Relaxed structures: R-3c CaCO3(10-14) on P63mc AlN(11-20)

2 cells of CaCO3(10-14) on 3 of AlN(11-20), with [1-210] along [0001]; the film is strained by +0.2% and −0.7% in the plane and +1.0% along its normal. The learned potential PET-MAD placed the film on the substrate, for up to three pairs of terminations. DFT then relaxed up to 6 Å on each side of the interface, with the rest of the substrate held and the rest of the film rigid, and the same atoms of each slab alone.

The interface (72 Al, 24 C, 24 Ca, 72 N and 72 O atoms), relaxed in r2SCAN+rVV10:
264
Lattice="4.9718 0 0 0 16.1163 0 0 0 50.4" pbc="T T F"
N 3.107 0.896 7.5
N 0.623 4.478 7.501
N 3.107 6.269 7.5
N 0.623 9.85 7.501
N 3.107 11.641 7.5
N 0.623 15.223 7.501
Al 4.869 0.734 7.671
Al 2.385 4.64 7.668
Al 4.869 6.106 7.671
Al 2.385 10.012 7.668
Al 4.869 11.478 7.671
Al 2.385 15.384 7.668
N 0.591 1.79 9.021
Al 2.488 1.804 8.984
Al 0.001 3.568 8.983
N 3.077 3.582 9.019
N 0.591 7.162 9.021
Al 2.488 7.176 8.984
Al 0.001 8.94 8.983
N 3.077 8.954 9.019
N 0.591 12.534 9.021
Al 2.488 12.548 8.984
Al 0.001 14.312 8.983
N 3.077 14.327 9.019
N 3.063 0.905 10.576
Al 4.963 0.891 10.595
N 0.577 4.468 10.576
Al 2.478 4.482 10.595
N 3.063 6.277 10.576
Al 4.963 6.263 10.595
N 0.577 9.84 10.576
Al 2.478 9.854 10.595
N 3.063 11.649 10.576
Al 4.963 11.635 10.595
N 0.577 15.212 10.576
Al 2.478 15.226 10.595
N 0.582 1.79 12.129
Al 2.478 1.794 12.131
N 3.068 3.582 12.128
Al 4.963 3.579 12.13
N 0.582 7.162 12.129
Al 2.478 7.166 12.131
N 3.068 8.954 12.128
Al 4.963 8.951 12.13
N 0.582 12.534 12.129
Al 2.478 12.538 12.131
N 3.068 14.326 12.128
Al 4.963 14.323 12.13
N 3.066 0.895 13.677
Al 4.963 0.895 13.677
N 0.58 4.477 13.677
Al 2.478 4.477 13.677
N 3.066 6.267 13.677
Al 4.963 6.267 13.677
N 0.58 9.849 13.677
Al 2.478 9.849 13.677
N 3.066 11.64 13.677
Al 4.963 11.64 13.677
N 0.58 15.221 13.677
Al 2.478 15.221 13.677
N 0.58 1.791 15.228
Al 2.478 1.791 15.228
N 3.066 3.581 15.228
Al 4.963 3.581 15.228
N 0.58 7.163 15.228
Al 2.478 7.163 15.228
N 3.066 8.954 15.228
Al 4.963 8.954 15.228
N 0.58 12.535 15.228
Al 2.478 12.535 15.228
N 3.066 14.326 15.228
Al 4.963 14.326 15.228
N 3.066 0.895 16.779
Al 4.963 0.895 16.779
N 0.58 4.477 16.779
Al 2.478 4.477 16.779
N 3.066 6.267 16.779
Al 4.963 6.267 16.779
N 0.58 9.849 16.779
Al 2.478 9.849 16.779
N 3.066 11.64 16.779
Al 4.963 11.64 16.779
N 0.58 15.221 16.779
Al 2.478 15.221 16.779
N 0.58 1.791 18.33
Al 2.478 1.791 18.33
N 3.066 3.581 18.33
Al 4.963 3.581 18.33
N 0.58 7.163 18.33
Al 2.478 7.163 18.33
N 3.066 8.954 18.33
Al 4.963 8.954 18.33
N 0.58 12.535 18.33
Al 2.478 12.535 18.33
N 3.066 14.326 18.33
Al 4.963 14.326 18.33
N 3.066 0.885 19.874
Al 4.962 0.885 19.866
N 0.583 4.484 19.879
Al 2.479 4.477 19.879
Al 0.001 6.275 19.885
N 3.077 6.267 19.87
N 0.589 9.845 19.881
Al 2.488 9.853 19.897
Al 0.001 11.64 19.895
N 3.071 11.643 19.901
N 0.581 15.217 19.871
Al 2.477 15.206 19.89
N 0.575 1.799 21.413
Al 2.47 1.788 21.404
N 3.065 3.574 21.419
Al 4.959 3.582 21.415
N 0.594 7.163 21.448
Al 2.495 7.17 21.395
Al 0.016 8.976 21.445
N 0.588 12.525 21.448
N 3.071 14.318 21.444
Al 4.967 14.31 21.419
N 3.081 8.97 21.467
Al 2.487 12.527 21.471
Al 4.931 0.855 22.905
N 3.091 6.21 22.933
N 0.597 15.246 22.913
N 3.057 0.886 22.958
N 0.599 4.439 22.987
Al 2.494 4.433 23.011
Al 0.009 6.232 23.018
N 0.631 9.9 22.99
Al 2.483 15.213 23.024
Al 2.536 9.877 23.085
Al 0.019 11.714 23.073
N 3.084 11.674 23.091
Al 2.374 7.284 24.216
Al 2.436 1.828 24.418
Al 0.034 8.857 24.391
N 0.544 1.73 24.455
N 3.113 3.517 24.502
Al 4.928 3.519 24.463
N 0.622 7.122 24.535
N 3.195 8.84 24.541
N 0.586 12.708 24.546
Al 2.427 12.731 24.527
Al 4.951 14.471 24.49
N 3.101 14.433 24.594
O 0.389 15.78 25.749
C 0.566 1.07 25.795
O 0.755 9.716 25.841
O 0.727 4.136 26.014
O 1.995 1.305 26.158
O 2.7 12.036 26.312
Ca 0.108 11.851 26.649
O 4.687 1.602 26.691
Ca 2.896 3.46 26.869
C 0.447 5.055 26.891
Ca 3.333 15.726 26.897
O 4.207 5.448 26.996
Ca 3.795 7.679 27.031
C 0.91 9.315 27.068
C 2.665 12.983 27.245
O 1.789 8.513 27.446
O 3.758 13.497 27.622
O 1.385 5.441 27.654
O 1.544 13.363 27.695
O 0.023 9.773 27.893
O 4.571 15.836 29.108
O 2.676 3.081 29.18
O 4.067 7.216 29.264
O 2.751 11.191 29.374
O 2.364 16.001 29.437
C 3.573 0.137 29.803
O 4.68 3.802 29.83
Ca 0.901 1.76 29.914
C 3.397 3.856 29.925
Ca 0.927 5.891 29.947
Ca 0.93 13.978 29.89
Ca 0.971 9.907 30.013
C 3.457 12.025 30.009
O 4.752 11.966 29.98
C 3.439 7.949 30.125
O 2.168 7.861 30.245
O 2.831 4.688 30.722
O 2.901 12.986 30.698
O 3.817 0.889 30.813
O 4.098 8.771 30.853
O 1.556 2.257 32.178
O 0.206 6.291 32.176
O 1.556 10.316 32.178
O 0.206 14.349 32.176
Ca 3.365 0.971 33.012
C 0.898 2.991 33.006
O 4.578 2.988 33.012
Ca 3.365 5.005 33.015
C 0.858 7.023 33.011
O 2.148 7.017 33.008
Ca 3.365 9.029 33.012
C 0.898 11.049 33.006
O 4.578 11.046 33.012
Ca 3.365 13.063 33.015
C 0.858 15.081 33.011
O 2.148 15.075 33.008
O 1.546 3.722 33.847
O 1.546 11.78 33.847
O 0.203 7.746 33.852
O 0.203 15.804 33.852
O 2.692 1.354 35.222
O 4.042 5.379 35.224
O 2.692 9.412 35.222
O 4.042 13.437 35.224
Ca 0.879 0.068 36.06
C 3.343 2.086 36.057
O 4.634 2.08 36.054
Ca 0.879 4.092 36.058
O 2.092 6.109 36.058
C 3.384 6.112 36.052
Ca 0.879 8.126 36.06
C 3.343 10.144 36.057
O 4.634 10.138 36.054
Ca 0.879 12.15 36.058
O 2.092 14.167 36.058
C 3.384 14.17 36.052
O 2.689 2.809 36.898
O 4.032 6.843 36.892
O 2.689 10.867 36.898
O 4.032 14.901 36.892
O 1.522 0.309 38.316
O 0.232 4.332 38.314
O 1.522 8.367 38.316
O 0.232 12.39 38.314
C 0.871 1.093 39.096
O 4.56 1.084 39.095
Ca 3.371 3.105 39.124
C 0.881 5.119 39.093
O 2.163 5.113 39.094
Ca 3.351 7.133 39.119
O 4.56 9.142 39.095
C 0.871 9.151 39.096
Ca 3.371 11.163 39.124
C 0.881 13.177 39.093
O 2.163 13.171 39.094
Ca 3.351 15.191 39.119
O 1.506 1.892 39.88
O 0.243 5.918 39.875
O 1.506 9.95 39.88
O 0.243 13.977 39.875
O 3.927 3.336 41.374
O 2.805 7.357 41.375
O 3.927 11.394 41.374
O 2.805 15.415 41.375
Ca 0.897 2.228 42.078
Ca 0.855 6.256 42.072
Ca 0.897 10.286 42.078
Ca 0.855 14.314 42.072
C 3.35 0.18 42.165
O 4.645 0.228 42.226
C 3.377 4.213 42.167
O 2.082 4.257 42.222
C 3.35 8.238 42.165
O 4.645 8.286 42.226
O 2.082 12.315 42.222
C 3.377 12.271 42.167
O 2.629 0.955 42.855
O 4.095 4.984 42.863
O 2.629 9.013 42.855
O 4.095 13.042 42.863

The strained slab of R-3c CaCO3(10-14) alone (24 C, 24 Ca and 72 O atoms), relaxed in r2SCAN+rVV10:
120
Lattice="4.9718 0 0 0 16.1163 0 0 0 30.24" pbc="T T F"
O 0.254 0.038 6.808
O 1.8 4.062 6.812
O 0.255 8.096 6.808
O 1.799 12.12 6.812
O 2.3 0.707 7.422
O 4.727 4.737 7.423
O 2.3 8.765 7.422
O 4.727 12.794 7.422
C 1.006 0.786 7.495
C 1.049 4.814 7.495
C 1.007 8.845 7.495
C 1.049 12.873 7.496
Ca 3.496 2.737 7.579
Ca 3.534 6.768 7.579
Ca 3.496 10.796 7.579
Ca 3.534 14.826 7.579
O 0.493 1.681 8.294
O 1.564 5.711 8.291
O 0.493 9.739 8.294
O 1.564 13.77 8.291
O 2.896 3.106 9.779
O 4.137 7.134 9.779
O 2.896 11.164 9.779
O 4.137 15.192 9.779
Ca 1.02 1.905 10.538
Ca 1.041 5.934 10.539
Ca 1.02 9.963 10.538
Ca 1.041 13.992 10.539
C 3.524 3.909 10.566
O 4.808 3.926 10.572
C 3.509 7.939 10.565
O 2.225 7.955 10.569
C 3.524 11.968 10.566
O 4.808 11.983 10.572
O 2.225 16.013 10.569
C 3.509 15.997 10.564
O 4.167 0.664 11.342
O 2.865 4.692 11.344
O 4.168 8.722 11.342
O 2.865 12.75 11.344
O 1.706 2.196 12.76
O 0.357 6.229 12.759
O 1.706 10.254 12.76
O 0.357 14.287 12.759
Ca 3.516 0.91 13.595
C 1.048 2.93 13.588
O 4.728 2.926 13.595
Ca 3.515 4.944 13.597
C 1.008 6.962 13.593
O 2.298 6.955 13.59
Ca 3.516 8.968 13.595
C 1.048 10.988 13.588
O 4.728 10.985 13.595
Ca 3.515 13.002 13.597
C 1.008 15.02 13.593
O 2.298 15.014 13.59
O 1.697 3.661 14.429
O 0.354 7.685 14.435
O 1.697 11.719 14.429
O 0.354 15.743 14.435
O 2.843 1.292 15.804
O 4.192 5.317 15.806
O 2.843 9.351 15.804
O 4.192 13.376 15.806
Ca 1.029 0.007 16.643
C 3.494 2.025 16.639
O 4.784 2.018 16.636
Ca 1.03 4.031 16.641
O 2.242 6.048 16.641
C 3.534 6.051 16.634
Ca 1.029 8.065 16.643
C 3.494 10.083 16.639
O 4.784 10.076 16.636
Ca 1.03 12.089 16.641
O 2.242 14.106 16.641
C 3.534 14.109 16.634
O 2.84 2.748 17.48
O 4.183 6.782 17.475
O 2.84 10.806 17.48
O 4.183 14.84 17.475
O 1.672 0.248 18.898
O 0.383 4.271 18.896
O 1.672 8.306 18.898
O 0.383 12.329 18.896
C 1.021 1.031 19.678
O 4.71 1.022 19.677
Ca 3.522 3.044 19.706
C 1.031 5.057 19.675
O 2.314 5.052 19.676
Ca 3.502 7.072 19.702
C 1.021 9.09 19.678
O 4.71 9.081 19.677
Ca 3.522 11.102 19.706
C 1.031 13.116 19.675
O 2.314 13.11 19.676
Ca 3.502 15.13 19.702
O 1.656 1.831 20.463
O 0.394 5.857 20.458
O 1.656 9.889 20.463
O 0.394 13.915 20.458
O 4.078 3.275 21.957
O 2.955 7.296 21.957
O 4.078 11.333 21.957
O 2.955 15.354 21.957
C 3.5 0.119 22.748
Ca 1.047 2.167 22.66
C 3.528 4.151 22.75
Ca 1.006 6.195 22.655
C 3.5 8.177 22.748
Ca 1.047 10.225 22.66
C 3.528 12.21 22.75
Ca 1.006 14.253 22.655
O 4.795 0.166 22.808
O 2.232 4.196 22.804
O 4.795 8.224 22.808
O 2.232 12.254 22.804
O 2.78 0.894 23.438
O 4.245 4.923 23.446
O 2.78 8.952 23.438
O 4.245 12.981 23.446
